Relaxed point defects in Ba2GaBiO6 (Fm-3m)

Each is one defect in a periodic cell, named by the atoms that it adds and removes. Nearby atoms may have rearranged, and its site needn't be the most stable one. Unless it was free, the lattice is the bulk crystal's, which may come from another functional.

One Bi vacancy (Ba12Bi5Ga6O36), relaxed in r2SCAN:
59
Lattice="8.2255 4.1127 -4.1127 4.1127 -8.2255 -4.1127 -8.2255 4.1127 -4.1127" pbc="T T T"
Ba 2.235 -1.879 -10.436
Ba 2.064 1.906 -10.308
O 4.117 0.02 -9.956
O 2.051 -4.159 -8.162
Bi 4.141 -4.134 -8.201
O 10.057 -4.103 -8.219
O -3.04 -3.886 -8.199
O -0.204 -2.213 -8.155
O 8.168 -2.104 -8.218
Bi -0.082 -0.068 -8.217
O 1.99 -0.073 -8.189
O -0.083 2.08 -8.213
O 1.997 4.03 -8.248
Ga 0.016 4.06 -8.244
O 0.006 5.942 -8.232
O 4.128 -2.083 -8.14
O -2.199 -0.121 -8.147
Ga 4.178 0.045 -8.117
O 6.159 0.005 -8.145
O 4.097 2.039 -8.144
O -0.165 -4.2 -6.3
O -4.206 -0.168 -6.311
O 8.135 -4.152 -6.173
Ba 2.054 -2.046 -6.192
Ba 6.198 -2.033 -6.183
O 4.084 -0.045 -6.226
O 8.263 -0.048 -6.158
Ba -2.05 2.085 -6.167
Ba 2.056 2.059 -6.21
O -0.017 4.082 -6.189
O 4.066 4.188 -6.175
Ba 1.922 6.201 -6.219
Ba -2.128 -2.117 -6.065
O -0.036 -0.009 -6.103
Ba 6.299 2.192 -6.055
O -4.239 4.132 -6.061
O 4.156 -4.267 -6.033
O 2.158 -4.289 -4.208
Bi 0.014 -4.161 -4.15
O 0.055 -2.079 -4.197
Bi -4.171 0.018 -4.153
Ga 0.001 -0.002 -4.198
O 2.047 0.008 -4.178
O -2.094 0.059 -4.201
O 0.002 2.032 -4.154
O -4.32 2.169 -4.216
Ga 4.068 4.134 -4.157
O 4.307 -7.091 -4.111
Ga 4.079 -3.905 -4.103
O 4.09 -2.05 -4.098
Bi 4.109 0.04 -4.1
O 6.175 -0.001 -4.097
O 4.117 2.114 -4.145
Ga -3.906 4.108 -4.119
O 2.132 4.086 -4.122
O -0.002 -0.002 -2.366
Ba 2.035 2.014 -2.121
Ba 1.86 -1.985 -1.995
Ba -1.989 1.871 -1.995
